Relaxed structures from a DFT study of interstitial H near the interface of amorphous Al2O3 on amorphous In3GaZn2O8

They can include metastable forms and reference structures, such as a clean host or a free molecule. Learned potentials proposed many of the starting structures, and made any amorphous part.

A periodic cell (Al52Ga10HIn30O158Zn20, net moment 1 μB), relaxed in r2SCAN:
271
Lattice="11 0 0 0 11 0 0 0 26.1985" pbc="T T T"
O 0.444 10.201 0.147
In 8.29 3.546 0.287
O 7.487 9.466 0.285
In 2.384 3.554 0.442
O 5.519 7.104 0.59
Zn 3.593 0.399 0.797
Zn 6.89 0.245 0.869
O 9.327 5.209 0.891
Ga 5.737 5.237 1.094
In 3.467 7.54 1.068
In 9.35 9.148 1.149
O 5.91 3.228 1.155
O 3.747 5.172 1.243
O 1.329 7.823 1.157
In 0.175 6.059 1.417
Zn 10.959 2.486 1.637
O 9.094 2.307 1.71
O 3.282 9.712 1.72
O 3.268 2.075 1.934
Zn 1.325 9.823 1.937
O 1.044 4.001 2.243
H 3.513 5.12 2.181
O 9.404 7.51 2.438
O 5.792 0.185 2.465
O 0.813 0.846 2.569
Zn 8.538 5.681 2.616
O 8.825 10.595 2.569
O 6.604 5.658 2.726
In 5.277 2.227 2.843
O 3.89 7.2 3.116
Ga 2.301 1.569 3.481
Zn 8.806 2.774 3.546
Ga 10.295 0.123 3.554
O 0.558 6.514 3.564
O 0.234 9.476 3.613
In 4.29 9.496 3.56
O 7.102 2.02 3.964
O 9.45 4.535 3.999
Ga 10.221 7.763 4.117
Zn 4.398 5.564 4.248
Zn 2.246 7.169 4.233
O 6.176 8.947 4.158
In 7.245 10.76 4.166
O 3.509 0.394 4.281
O 4.722 3.672 4.279
In 0.647 4.438 4.298
In 6.661 6.969 4.536
O 9.998 1.56 4.611
O 1.748 2.599 4.907
O 2.559 5.382 5.001
O 8.651 7.172 5.076
O 2.964 8.732 5.162
Zn 1.214 9.538 5.353
O 8.881 10.18 5.542
In 6.282 2.888 5.687
O 6.932 5.027 5.676
O 10.937 8.1 5.882
O 6.328 0.495 5.995
O 5.019 6.75 5.962
Zn 4.277 0.478 6.065
In 9.006 4.955 6.1
In 3.039 3.884 6.287
O 0.127 4.804 6.305
In 9.152 1.047 6.492
Zn 1.146 1.59 6.544
O 4.457 2.355 6.615
O 8.107 2.941 6.774
In 8.977 8.434 6.884
O 1.193 10.663 6.869
Zn 0.436 6.539 7.044
In 3.904 8.161 7.043
Zn 5.857 5.462 7.259
O 10.586 2.018 7.529
O 4.308 10.208 7.569
O 9.432 6.418 7.673
O 2.098 2.786 7.809
O 1.824 7.729 7.847
O 7.139 8.651 7.858
O 4.178 4.712 8.047
In 6.438 10.706 7.985
Ga 0.97 9.441 8.2
O 8.363 0.495 8.39
In 3.999 2.502 8.719
O 10.206 9.122 8.768
O 5.953 1.678 8.915
In 7.772 2.758 8.872
O 6.826 4.851 8.886
O 4.426 7.898 9.133
In 0.365 2.996 9.152
Zn 8.662 5.579 9.242
O 9.428 3.827 9.741
Zn 2.279 7.454 9.791
In 6.581 8.074 9.812
O 1.841 9.598 9.831
In 3.975 10.021 9.822
O 3.311 1.001 9.996
In 4.819 5.22 10.022
O 6.091 10.109 10.133
In 9.267 0.059 10.198
Ga 10.17 8.029 10.329
O 10.886 1.291 10.386
O 1.836 3.742 10.413
O 8.515 7.181 10.4
O 0.533 6.874 10.615
Zn 1.546 0.408 10.655
O 4.622 3.252 10.71
Zn 5.937 1.627 10.92
O 7.946 1.653 10.888
O 3.208 6.311 11.061
O 6.023 6.484 11.164
O 9.877 9.487 11.516
Ga 3.002 2.776 11.589
In 9.207 2.951 11.881
In 1.423 5.313 11.859
O 3.739 9.511 11.99
Zn 7.861 6.394 12.145
O 2.114 1.305 12.318
In 4.502 7.464 12.307
O 10.842 3.989 12.437
O 7.946 4.533 12.616
O 5.307 1.22 12.686
O 6.24 8.563 12.72
Zn 5.515 10.335 12.784
O 2.898 4.098 12.87
O 10.006 1.389 13.301
Ga 9.921 8.947 13.296
O 8.704 7.55 13.511
Ga 0.83 1.441 13.587
In 2.459 9.462 13.631
O 0.625 8.375 13.743
O 0.901 5.655 14.042
O 3.398 7.527 14.013
Ga 5.889 2.035 14.202
Al 10.947 4.215 14.162
O 5.673 3.884 14.257
Al 7.515 4.21 14.294
Zn 3.856 4.509 14.372
O 7.697 2.407 14.472
In 7.14 8.524 14.591
O 1.311 10.95 14.564
O 6.355 10.48 14.674
O 0.911 2.868 14.75
O 9.4 9.914 14.819
O 9.436 4.486 15.046
Al 0.745 7.089 14.958
In 9.14 1.071 15.217
O 7.268 5.696 15.369
O 3.054 9.395 15.722
O 5.235 1.58 15.934
O 4.04 5.773 15.912
O 10.202 7.252 15.873
Al 3.634 7.648 15.853
O 5.613 7.691 15.95
Al 8.963 5.967 15.954
O 1.914 6.897 16.235
Al 6.138 0.075 16.292
O 2.985 3.53 16.299
Al 9.758 8.959 16.308
Al 1.801 10.529 16.258
Al 5.759 5.864 16.4
Al 1.208 2.646 16.508
O 8.072 8.474 16.635
O 10.372 2.064 16.721
Al 2.365 5.201 16.693
O 7.82 0.402 16.807
O 2.029 1.141 16.892
O 0.268 9.731 16.949
Al 4.524 2.878 16.954
O 0.624 4.322 17.062
O 5.716 4.192 17.241
Al 9.761 3.593 17.411
O 5.484 9.867 17.399
O 8.874 5.175 17.542
Al 6.522 8.295 17.489
O 8.023 2.895 17.844
O 3.845 7.774 17.862
O 6.606 6.425 17.975
Al 7.252 4.47 18.121
O 2.57 10.269 18.239
Al 4.073 9.428 18.347
Al 7.9 1.238 18.357
O 4.179 2.032 18.447
O 2.528 5.325 18.449
Al 2.514 1.142 18.718
Al 0.814 9.645 18.688
O 1.409 2.592 18.825
Al 2.688 6.99 18.933
Al 1.086 4.397 19.08
O 6.453 0.623 19.193
O 10.169 3.521 19.222
O 1.301 8.019 19.169
O 6.811 8.582 19.246
O 10.137 9.128 19.313
O 9.302 0.914 19.397
O 0.017 5.774 19.492
O 0.762 0.236 19.582
Al 10.864 1.88 19.55
Al 7.196 6.854 19.685
O 7.481 4.761 19.883
Al 10.643 7.469 19.928
Al 5.034 1.558 19.951
Al 9.408 5.073 19.999
O 8.899 6.844 20.052
O 4.515 9.398 20.143
Al 6.363 10.023 20.301
Al 9.462 10.39 20.3
O 3.331 0.897 20.413
O 3.422 6.825 20.526
O 5.868 2.869 20.929
O 1.823 4.348 20.885
O 5.912 6.435 20.855
O 7.95 10.236 21.101
O 0.405 1.947 21.299
Al 6.091 4.684 21.283
Al 4.805 7.806 21.278
O 5.535 0.387 21.416
Al 0.926 0.237 21.486
Al 3.758 10.491 21.511
Al 2.931 5.535 21.607
O 0.122 7.461 21.644
O 2.036 9.864 21.566
O 9.745 4.72 21.725
O 10.385 10.458 21.784
O 6.151 8.8 21.968
Al 1.364 3.139 22.085
Al 6.413 1.732 22.247
O 4.348 4.61 22.165
Al 1.678 8.197 22.398
Al 0.14 5.804 22.549
O 3.619 8.343 22.564
O 8.107 2.17 22.67
Al 7.547 9.535 22.666
O 7.134 4.812 22.802
O 1.921 6.366 22.779
Al 8.685 3.897 22.877
O 2.77 2.441 22.951
O 0.674 4.118 23.312
O 3.94 10.931 23.342
O 1.007 0.468 23.488
Al 4.131 3.44 23.477
O 8.976 8.891 23.488
Al 10.44 10.024 23.476
O 7.019 0.007 23.646
O 5.563 2.401 23.665
Al 2.643 0.942 23.903
O 0.729 8.835 23.865
O 10.149 5.995 24.021
O 5.005 6.448 24.029
Al 8.329 1.26 24.232
Al 6.537 5.74 24.222
Al 4.111 7.898 24.186
Al 5.368 10.77 24.389
O 9.257 3.541 24.525
Al 9.28 7.413 24.495
O 9.786 0.344 24.582
O 7.565 7.081 24.845
O 5.354 9.065 24.828
Al 10.901 4.256 24.883
O 3.987 3.428 25.248
O 2.792 8.094 25.322
Al 0.487 0.782 25.353
O 2.334 0.952 25.603
O 7.409 1.792 25.648
Al 5.647 2.619 25.594
O 6.55 4.583 25.561
Al 0.999 8.513 25.639
O 5.151 0.776 25.833
O 0.344 2.537 25.844
Al 6.519 8.171 25.831
O 1.067 5.087 25.939
O 10.22 7.94 25.871

A periodic cell (Al52Ga10HIn30O158Zn20, charge -1), relaxed in r2SCAN:
271
Lattice="11 0 0 0 11 0 0 0 26.1985" pbc="T T T"
O 0.234 10.145 0.108
O 7.566 9.497 0.222
In 8.234 3.502 0.436
Zn 3.596 0.289 0.74
In 2.627 3.782 0.74
O 5.489 7.246 0.663
Zn 7.006 0.272 0.813
O 6.093 3.067 1.112
O 9.407 5.075 1.07
Ga 5.848 5.402 1.069
In 9.427 9.116 1.074
In 3.327 7.355 1.178
O 1.181 8.027 1.171
In 0.18 6.159 1.376
O 4.074 5.104 1.467
Zn 0.033 2.28 1.559
O 9.165 2.174 1.703
O 3.303 9.632 1.714
O 3.393 1.961 1.837
H 1.999 5.864 1.817
Zn 1.353 9.831 1.956
O 5.908 0.078 2.419
O 9.488 7.491 2.398
O 1.3 3.412 2.503
O 0.876 0.686 2.572
O 8.871 10.488 2.597
O 6.664 5.673 2.748
Zn 8.586 5.705 2.72
In 5.356 2.085 2.772
O 3.976 7.237 3.208
Ga 2.285 1.718 3.387
Zn 4.128 5.154 3.443
Zn 8.897 2.693 3.525
Ga 10.335 0.049 3.555
In 4.285 9.49 3.55
O 0.539 6.492 3.725
O 0.231 9.406 3.703
O 7.187 1.953 3.951
O 9.482 4.455 4.04
In 7.267 10.691 4.147
O 3.527 0.432 4.214
O 4.742 3.491 4.19
Ga 10.197 7.751 4.151
In 0.667 4.394 4.327
Zn 2.321 7.1 4.289
O 6.134 8.933 4.253
O 10.074 1.488 4.62
In 6.417 6.891 4.556
O 2.669 5.264 4.842
O 1.798 2.549 4.995
O 8.548 7.135 5.018
O 2.958 8.71 5.225
Zn 1.199 9.484 5.398
In 6.313 2.869 5.619
O 8.829 10.165 5.593
O 6.858 4.989 5.68
Zn 4.278 0.518 5.99
O 6.322 0.497 5.978
O 10.837 8.118 5.979
In 8.967 4.986 6.064
In 3.118 3.874 6.233
O 0.119 4.814 6.343
O 5.192 6.939 6.294
In 9.162 1.048 6.474
Zn 1.2 1.547 6.564
O 4.516 2.379 6.632
O 8.14 2.949 6.757
In 8.864 8.404 6.859
O 1.237 10.628 6.902
Zn 0.39 6.553 7.06
In 3.899 8.262 7.118
Zn 5.868 5.465 7.317
O 10.63 1.901 7.577
O 4.29 10.314 7.601
O 9.346 6.417 7.667
O 2.119 2.828 7.792
O 1.798 7.735 7.894
O 7.17 8.749 8.023
In 6.413 10.761 7.981
O 4.173 4.719 8.092
Ga 0.931 9.436 8.229
O 8.343 0.544 8.379
In 4.005 2.535 8.714
O 10.173 9.164 8.831
O 5.95 1.705 8.922
In 7.785 2.76 8.856
O 6.829 4.805 8.928
In 0.38 3.022 9.108
Zn 8.632 5.591 9.259
O 4.375 8.036 9.252
O 9.447 3.845 9.719
Zn 2.292 7.479 9.823
In 6.561 8.179 9.945
O 1.803 9.646 9.861
In 3.936 10.109 9.852
O 3.248 1.079 10.021
In 9.29 0.056 10.141
In 4.836 5.192 10.056
O 6.052 10.225 10.212
O 10.841 1.36 10.435
O 1.817 3.737 10.425
O 8.505 7.19 10.429
Ga 10.16 8.042 10.364
Zn 1.483 0.435 10.674
O 4.634 3.241 10.732
O 0.536 6.9 10.65
Zn 5.968 1.598 10.916
O 7.965 1.649 10.877
O 3.208 6.291 11.069
O 6.022 6.484 11.169
O 9.845 9.51 11.534
Ga 3.001 2.74 11.568
In 9.259 2.921 11.849
In 1.425 5.298 11.871
O 3.727 9.527 12.003
Zn 7.88 6.358 12.149
O 2.103 1.284 12.335
In 4.485 7.473 12.293
O 10.828 4.014 12.469
O 7.975 4.51 12.627
O 5.301 1.23 12.683
O 6.249 8.575 12.662
Zn 5.511 10.346 12.758
O 2.892 4.063 12.862
O 10.014 1.391 13.315
Ga 9.911 8.954 13.304
O 8.695 7.547 13.509
Ga 0.835 1.438 13.612
In 2.446 9.464 13.628
O 0.614 8.368 13.73
O 3.389 7.526 13.996
O 0.913 5.65 14.059
Ga 5.883 2.036 14.199
O 5.67 3.885 14.246
Al 10.952 4.213 14.198
Al 7.511 4.194 14.296
Zn 3.835 4.473 14.375
O 7.691 2.399 14.482
In 7.125 8.52 14.567
O 1.297 10.934 14.57
O 6.336 10.463 14.662
O 0.924 2.864 14.762
O 9.386 9.909 14.823
Al 0.741 7.093 14.957
O 9.448 4.466 15.119
In 9.146 1.07 15.219
O 7.268 5.688 15.358
O 3.068 9.394 15.703
Al 3.63 7.644 15.839
O 5.231 1.573 15.927
O 4.029 5.773 15.89
O 10.201 7.254 15.869
O 5.607 7.683 15.919
Al 8.946 5.99 15.973
O 1.914 6.914 16.229
Al 6.134 0.067 16.284
O 2.993 3.536 16.287
Al 9.751 8.958 16.316
Al 1.818 10.524 16.256
Al 5.746 5.855 16.381
Al 1.221 2.648 16.532
O 8.065 8.441 16.617
O 10.379 2.06 16.711
Al 2.351 5.207 16.68
O 7.821 0.391 16.785
O 2.061 1.141 16.862
Al 4.52 2.872 16.949
O 0.276 9.729 16.921
O 0.625 4.348 17.005
O 5.708 4.188 17.219
Al 9.758 3.619 17.335
O 5.48 9.851 17.379
Al 6.512 8.277 17.476
O 8.863 5.202 17.563
O 8.018 2.911 17.789
O 3.843 7.759 17.854
O 6.579 6.421 17.957
Al 7.234 4.474 18.113
O 2.577 10.264 18.203
Al 7.895 1.258 18.323
Al 4.07 9.414 18.332
O 4.179 2.046 18.447
O 2.52 5.323 18.436
Al 2.513 1.146 18.7
O 1.408 2.608 18.742
Al 0.815 9.646 18.659
Al 2.675 6.985 18.931
O 6.442 0.647 19.137
O 10.18 3.53 19.145
Al 1.071 4.404 19.07
O 1.295 8.027 19.146
O 6.785 8.573 19.229
O 10.119 9.129 19.241
O 9.302 0.919 19.346
O 0.01 5.795 19.43
O 0.778 0.249 19.517
Al 10.86 1.887 19.496
Al 7.167 6.841 19.687
O 7.456 4.779 19.865
Al 9.396 5.076 19.912
Al 10.625 7.477 19.896
Al 5.048 1.598 19.96
O 8.883 6.851 20.014
O 4.488 9.401 20.124
Al 9.441 10.388 20.235
Al 6.338 10.035 20.263
O 3.294 0.942 20.4
O 3.374 6.824 20.54
O 1.798 4.336 20.881
O 5.88 6.435 20.864
O 5.87 2.88 20.965
O 7.934 10.241 21.043
O 0.422 1.946 21.227
O 5.524 0.412 21.345
Al 6.082 4.681 21.331
Al 4.766 7.806 21.298
Al 0.947 0.231 21.445
O 2.061 9.836 21.509
Al 3.759 10.543 21.453
O 9.789 4.676 21.595
Al 2.891 5.528 21.63
O 0.101 7.475 21.613
O 10.402 10.431 21.685
O 6.109 8.827 21.941
Al 1.335 3.126 22.087
O 4.321 4.628 22.197
Al 6.465 1.707 22.31
Al 1.666 8.183 22.378
Al 0.045 5.785 22.505
O 3.576 8.239 22.621
Al 7.494 9.603 22.629
O 8.126 2.336 22.654
O 7.122 4.898 22.846
O 1.817 6.316 22.787
O 2.749 2.499 23.017
Al 8.778 4.167 22.967
O 0.56 4.065 23.32
O 3.946 10.944 23.255
O 1.034 0.502 23.353
O 8.917 8.898 23.415
Al 10.366 9.987 23.364
O 6.936 0.085 23.509
Al 4.129 3.48 23.551
O 5.563 2.44 23.688
O 9.709 5.91 23.718
O 0.711 8.877 23.827
Al 2.652 0.927 23.863
Al 8.566 1.595 24.224
O 4.912 6.356 24.16
Al 6.507 5.787 24.276
Al 4.053 7.834 24.264
Al 5.357 10.755 24.319
O 9.795 0.347 24.419
Al 9.159 7.4 24.4
O 9.292 3.387 24.578
O 7.465 7.186 24.835
O 5.291 9.066 24.805
Al 0.039 3.796 24.97
Al 0.49 0.596 25.248
O 4.013 3.385 25.329
O 2.702 7.944 25.374
O 2.314 0.594 25.517
O 7.462 1.76 25.599
Al 5.65 2.494 25.606
Al 0.946 8.508 25.607
O 6.682 4.731 25.676
O 10.22 7.762 25.748
O 5.162 0.712 25.793
O 0.338 2.257 25.808
Al 6.472 8.266 25.863
O 1.002 4.82 26.014

A periodic cell (Al52Ga10HIn30O158Zn20, charge -1), relaxed in r2SCAN:
271
Lattice="11 0 0 0 11 0 0 0 26.1985" pbc="T T T"
O 0.243 10.143 0.149
O 7.434 9.61 0.298
In 8.246 3.406 0.434
H 3.061 5.907 0.507
In 2.766 4.046 0.719
O 5.503 7.344 0.748
Zn 3.546 0.406 0.771
Zn 6.744 0.343 1.005
O 9.267 5.11 1.032
In 3.339 7.613 1.049
O 6.313 2.448 1.096
O 1.172 7.862 1.11
In 9.31 9.154 1.076
Ga 5.855 5.581 1.221
In 0.108 6.053 1.365
Zn 0.172 2.514 1.537
O 3.214 9.713 1.74
O 9.313 2.229 1.751
O 4.521 4.482 1.862
Zn 1.264 9.8 1.914
O 3.297 1.992 1.991
O 1.157 4.058 2.245
O 9.459 7.546 2.411
O 0.835 0.825 2.524
O 8.787 10.535 2.615
O 5.65 0.128 2.674
In 5.274 2.368 2.826
Zn 8.614 5.725 2.757
O 6.709 5.785 2.864
O 3.864 7.223 3.079
Ga 10.296 0.157 3.455
Ga 2.308 1.49 3.497
Zn 8.868 2.721 3.546
Zn 4.176 5.265 3.604
O 0.568 6.533 3.594
O 0.238 9.508 3.648
In 4.296 9.476 3.555
O 7.137 2.025 3.962
O 9.509 4.477 4.048
Ga 10.242 7.807 4.124
In 7.213 10.72 4.197
In 0.692 4.453 4.307
Zn 2.291 7.136 4.271
O 6.136 8.906 4.29
O 3.246 0.198 4.439
O 4.742 3.581 4.465
O 10.041 1.496 4.639
In 6.547 6.917 4.685
O 1.774 2.594 4.884
O 2.65 5.327 4.906
O 8.645 7.146 5.065
O 3.003 8.64 5.25
Zn 1.307 9.578 5.325
O 8.792 10.149 5.636
In 6.338 2.813 5.733
O 6.949 4.978 5.751
O 10.936 8.15 5.918
O 6.303 0.484 6.013
Zn 4.253 0.439 6.072
In 9.03 4.965 6.098
In 3.195 3.85 6.191
O 0.154 4.834 6.322
O 5.207 6.873 6.316
In 9.202 1.006 6.507
Zn 1.208 1.596 6.527
O 4.492 2.276 6.687
O 8.171 2.904 6.803
In 8.95 8.409 6.893
O 1.253 10.659 6.887
Zn 0.448 6.573 7.032
In 3.918 8.193 7.144
Zn 5.921 5.426 7.356
O 10.652 1.928 7.561
O 4.322 10.235 7.645
O 9.43 6.422 7.695
O 2.126 2.86 7.755
O 1.832 7.726 7.903
O 7.207 8.715 8.028
In 6.447 10.729 8.012
O 4.223 4.678 8.1
Ga 0.973 9.44 8.198
O 8.375 0.517 8.415
In 3.997 2.523 8.731
O 10.217 9.136 8.803
O 5.969 1.688 8.936
In 7.808 2.741 8.894
O 6.873 4.789 8.972
In 0.405 3.009 9.114
Zn 8.681 5.578 9.267
O 4.403 7.982 9.28
O 9.479 3.829 9.74
Zn 2.3 7.466 9.841
O 1.825 9.627 9.848
In 6.584 8.146 9.947
In 3.959 10.078 9.863
O 3.263 1.054 10.024
In 4.853 5.179 10.071
In 9.295 0.051 10.191
O 6.076 10.194 10.22
Ga 10.185 8.025 10.344
O 10.865 1.339 10.427
O 1.84 3.712 10.43
O 8.53 7.176 10.436
Zn 1.5 0.408 10.671
O 4.644 3.226 10.745
O 0.553 6.883 10.661
Zn 5.971 1.594 10.925
O 7.973 1.643 10.905
O 3.22 6.268 11.083
O 6.04 6.463 11.191
O 9.867 9.488 11.527
Ga 3.016 2.715 11.582
In 9.266 2.923 11.869
In 1.439 5.278 11.883
O 3.734 9.512 12.002
Zn 7.895 6.345 12.155
O 2.111 1.259 12.337
In 4.497 7.46 12.3
O 10.835 4.012 12.489
O 7.989 4.502 12.644
O 5.295 1.219 12.685
O 6.255 8.569 12.666
Zn 5.515 10.336 12.761
O 2.893 4.035 12.873
O 10.015 1.37 13.302
Ga 9.915 8.936 13.302
O 8.699 7.534 13.513
Ga 0.836 1.425 13.607
In 2.446 9.457 13.624
O 0.616 8.353 13.725
O 3.387 7.524 13.992
O 0.929 5.635 14.079
Ga 5.889 2.02 14.202
O 5.673 3.869 14.244
Al 10.957 4.207 14.22
Al 7.507 4.183 14.305
Zn 3.835 4.447 14.384
O 7.698 2.387 14.48
In 7.132 8.519 14.568
O 1.287 10.918 14.562
O 6.343 10.465 14.66
O 0.919 2.844 14.761
O 9.377 9.894 14.817
Al 0.74 7.088 14.961
In 9.153 1.057 15.216
O 9.453 4.454 15.153
O 7.267 5.675 15.362
O 3.07 9.393 15.699
Al 3.629 7.639 15.832
O 5.232 1.566 15.928
O 4.024 5.767 15.877
O 10.2 7.25 15.871
O 5.606 7.673 15.908
Al 8.938 5.994 15.987
O 1.914 6.918 16.23
Al 1.813 10.519 16.25
Al 6.139 0.064 16.285
O 2.99 3.529 16.271
Al 9.745 8.953 16.318
Al 5.738 5.843 16.376
Al 1.212 2.64 16.534
O 8.061 8.42 16.616
O 10.372 2.054 16.707
Al 2.344 5.201 16.657
O 7.828 0.38 16.783
O 2.057 1.137 16.849
Al 4.512 2.865 16.944
O 0.268 9.731 16.911
O 0.619 4.348 16.979
O 5.698 4.18 17.216
Al 9.747 3.624 17.307
O 5.476 9.843 17.365
Al 6.499 8.262 17.467
O 8.857 5.209 17.578
O 8.01 2.917 17.768
O 3.838 7.757 17.832
O 6.563 6.407 17.953
Al 7.22 4.472 18.119
O 2.56 10.265 18.191
Al 7.888 1.267 18.311
Al 4.053 9.414 18.301
O 4.157 2.046 18.44
O 2.513 5.317 18.41
Al 2.496 1.146 18.693
O 1.394 2.609 18.718
Al 0.805 9.654 18.651
Al 2.659 6.981 18.898
O 6.425 0.665 19.107
O 10.175 3.537 19.127
Al 1.068 4.406 19.055
O 1.286 8.031 19.123
O 6.754 8.557 19.217
O 10.109 9.139 19.222
O 9.291 0.932 19.336
O 0.011 5.801 19.412
O 0.761 0.254 19.513
Al 10.848 1.895 19.488
Al 7.154 6.828 19.684
O 7.451 4.78 19.87
Al 9.389 5.085 19.878
Al 10.614 7.483 19.867
Al 5.027 1.611 19.952
O 8.874 6.861 19.977
O 4.457 9.408 20.088
Al 6.311 10.04 20.226
Al 9.43 10.398 20.216
O 3.26 0.954 20.396
O 3.377 6.806 20.495
O 1.817 4.337 20.854
O 5.875 6.425 20.873
O 5.838 2.894 20.967
O 7.912 10.24 20.997
O 0.414 1.961 21.22
Al 4.75 7.808 21.239
O 5.496 0.412 21.305
Al 6.053 4.684 21.375
Al 3.736 10.545 21.428
Al 0.928 0.242 21.452
O 2.034 9.836 21.498
O 9.768 4.716 21.572
Al 2.882 5.545 21.619
O 0.078 7.495 21.582
O 10.369 10.454 21.681
O 6.081 8.829 21.885
Al 1.346 3.139 22.066
O 4.303 4.657 22.239
Al 6.462 1.688 22.296
Al 1.634 8.202 22.361
Al 0.027 5.818 22.479
O 8.129 2.363 22.567
O 3.574 8.219 22.567
Al 7.453 9.609 22.578
O 1.801 6.352 22.76
Al 8.755 4.228 22.941
O 7.067 4.9 22.939
O 2.732 2.511 23.036
O 3.917 10.928 23.232
O 1.031 0.502 23.347
O 0.587 4.119 23.273
O 6.884 0.077 23.432
O 8.847 8.908 23.405
Al 10.31 9.986 23.353
O 5.516 2.402 23.65
Al 4.117 3.476 23.569
O 9.688 5.955 23.688
O 0.627 8.862 23.801
Al 2.642 0.925 23.861
Al 8.669 1.687 24.123
Al 4.029 7.859 24.215
O 4.862 6.355 24.295
Al 5.343 10.732 24.273
O 9.803 0.359 24.416
Al 6.449 5.741 24.422
Al 9.107 7.416 24.393
O 9.339 3.437 24.497
O 5.309 9.042 24.746
Al 0.063 3.844 24.918
O 7.439 7.158 24.913
Al 0.481 0.621 25.266
O 2.682 8.219 25.274
O 7.487 1.865 25.361
O 4.069 3.361 25.363
O 2.297 0.635 25.523
Al 5.708 2.393 25.548
Al 0.883 8.507 25.58
O 10.123 7.853 25.745
O 5.134 0.644 25.766
O 0.326 2.308 25.773
O 6.593 4.707 25.882
O 0.953 4.943 25.935
Al 6.461 8.314 25.863
